Relaxed structures: GaAs0.4375Sb0.5625/In0.3125Al0.6875As on In0.27Ga0.73As(001)

Each layer is strained to the substrate's lattice, and an alloy is one quasirandom cell.

Bulk GaAs0.4375Sb0.5625, strained in its (001) plane (7 As, 16 Ga and 9 Sb atoms), relaxed in r2SCAN+rVV10:
32
Lattice="8.1586 0 0 0 8.1586 0 0 0 12.0533" pbc="T T T"
Ga 0.025 4.081 0.569
Ga 0.092 0.007 0.652
Ga 4.069 3.963 0.671
Ga 3.975 0.104 0.754
As 2 0.048 2.197
Sb 6.145 0.035 2.219
Sb 6.158 4.04 2.213
Sb 2.012 4.053 2.21
Ga 2.036 6.226 3.623
Ga 1.944 1.955 3.741
Ga 6.112 6.117 3.768
Ga 6.237 2.036 3.882
As 0.066 2.021 5.302
Sb 4.038 2.023 5.303
Sb 0.051 6.132 5.289
Sb 4.019 6.136 5.298
Ga 0.091 0.099 6.802
Ga 0.106 3.975 6.779
Ga 3.975 0.001 6.916
Ga 3.961 4.078 6.89
As 1.997 0.029 8.34
Sb 6.148 0.031 8.333
As 1.997 4.047 8.338
Sb 6.146 4.045 8.334
Ga 1.949 6.117 9.696
Ga 2.026 2.038 9.792
Ga 6.238 6.132 9.874
Ga 6.114 2.022 9.973
As 0.041 2.026 11.273
As 4.025 2.015 11.272
As 0.065 6.138 11.27
Sb 4.045 6.131 11.278

Bulk In0.3125Al0.6875As, strained in its (001) plane (11 Al, 16 As and 5 In atoms), relaxed in r2SCAN+rVV10:
32
Lattice="8.1586 0 0 0 8.1586 0 0 0 11.6334" pbc="T T T"
In 0.008 4.114 0.732
Al 4.075 4.113 0.726
In 0.011 8.121 0.726
In 4.071 8.126 0.721
As 6.021 4.192 2.202
As 2.139 4.08 2.272
As 6.12 8.054 2.294
As 2.042 0.003 2.362
Al 2.054 2.059 3.714
In 6.106 2.064 3.714
Al 2.055 6.103 3.708
Al 6.105 6.1 3.71
As 4.091 6.117 5.115
As 8.148 6.104 5.094
As 0.097 2.048 5.203
As 3.981 2.041 5.225
Al 4.082 4.109 6.543
Al 8.155 4.107 6.542
Al 4.081 8.128 6.545
Al 8.155 8.126 6.543
As 6.116 4.078 7.95
As 2.04 4.189 7.885
As 2.049 8.05 7.908
As 6.105 0 7.971
In 2.061 2.053 9.377
Al 6.098 2.054 9.38
Al 2.057 6.105 9.377
Al 6.1 6.104 9.372
As 0.009 6.117 10.703
As 8.061 2.038 10.816
As 4.067 6.02 10.795
As 4.177 2.138 10.907

A superlattice of the two layers (15 Al, 33 As, 24 Ga, 9 In and 15 Sb atoms), relaxed in r2SCAN:
96
Lattice="8.1586 0 0 0 8.1586 0 0 0 35.545" pbc="T T T"
Ga 0.018 4.102 0.674
Ga 4.067 4.065 0.723
Ga 0.087 8.143 0.722
Ga 3.985 0.012 0.804
As 2.009 0.011 2.243
Sb 6.143 0.018 2.275
Sb 2.022 4.084 2.275
Sb 6.143 4.053 2.277
Ga 2.032 6.23 3.7
Ga 1.969 1.948 3.751
Ga 6.116 6.116 3.829
Ga 6.227 2.033 3.913
As 0.076 2.019 5.301
Sb 4.04 2.021 5.335
Sb 0.046 6.13 5.339
Sb 4.023 6.138 5.346
Ga 0.091 0.109 6.813
Ga 0.106 3.963 6.794
Ga 3.976 0.005 6.943
Ga 3.96 4.074 6.915
As 1.992 0.032 8.342
Sb 6.153 0.037 8.339
As 1.992 4.045 8.347
Sb 6.15 4.046 8.344
Ga 1.948 6.122 9.688
Ga 2.019 2.034 9.783
Ga 6.244 6.137 9.872
Ga 6.119 2.023 9.968
As 4.02 2.014 11.237
As 0.043 2.02 11.261
As 0.071 6.15 11.263
Sb 4.042 6.135 11.258
Ga 0.03 4.082 12.585
Ga 0.091 0.013 12.706
Ga 4.059 3.955 12.679
Ga 3.967 0.117 12.768
Sb 6.12 0.043 14.233
As 2.017 0.071 14.234
Sb 2.012 4.044 14.223
Sb 6.152 4.032 14.192
Ga 2.066 6.226 15.609
Ga 6.07 6.102 15.733
Ga 1.952 1.971 15.794
Ga 6.226 2.051 15.877
Sb 0.034 6.14 17.179
As 0.034 2.017 17.29
Sb 4.063 2.108 17.335
Sb 4.019 6.05 17.299
In 0.056 4.036 18.926
In 0.033 0.04 18.967
Al 4.022 4.09 19.032
In 4.055 8.145 19.048
As 6.05 4.167 20.393
As 6.148 8.079 20.537
As 2.107 4.065 20.563
As 2.018 0.012 20.653
Al 6.126 6.09 21.904
Al 2.048 2.054 21.993
In 6.108 2.078 21.96
Al 2.035 6.103 21.961
As 4.106 6.112 23.31
As 8.134 6.098 23.326
As 0.087 2.049 23.453
As 3.989 2.042 23.463
Al 4.089 8.117 24.747
Al 4.088 4.117 24.75
Al 8.15 4.108 24.765
Al 8.148 8.121 24.761
As 2.045 4.192 26.078
As 2.053 8.047 26.1
As 6.114 4.079 26.151
As 6.103 8.155 26.172
In 2.062 2.055 27.56
Al 6.1 2.053 27.563
Al 2.058 6.102 27.559
Al 6.101 6.103 27.555
As 0.008 6.109 28.867
As 8.059 2.041 28.994
As 4.071 6.015 28.956
As 4.183 2.141 29.076
Al 4.087 4.117 30.515
In 8.155 4.121 30.536
In 0.012 8.11 30.512
In 4.075 8.121 30.495
As 2.148 4.088 32.03
As 6.012 4.207 32.013
As 6.116 8.031 32.063
As 2.05 8.154 32.121
Al 2.059 2.06 33.434
In 6.104 2.04 33.46
Al 2.075 6.102 33.459
Al 6.088 6.119 33.523
As 0.023 6.12 34.826
As 0.111 2.043 34.897
As 3.97 2.021 34.938
As 4.059 6.135 34.92
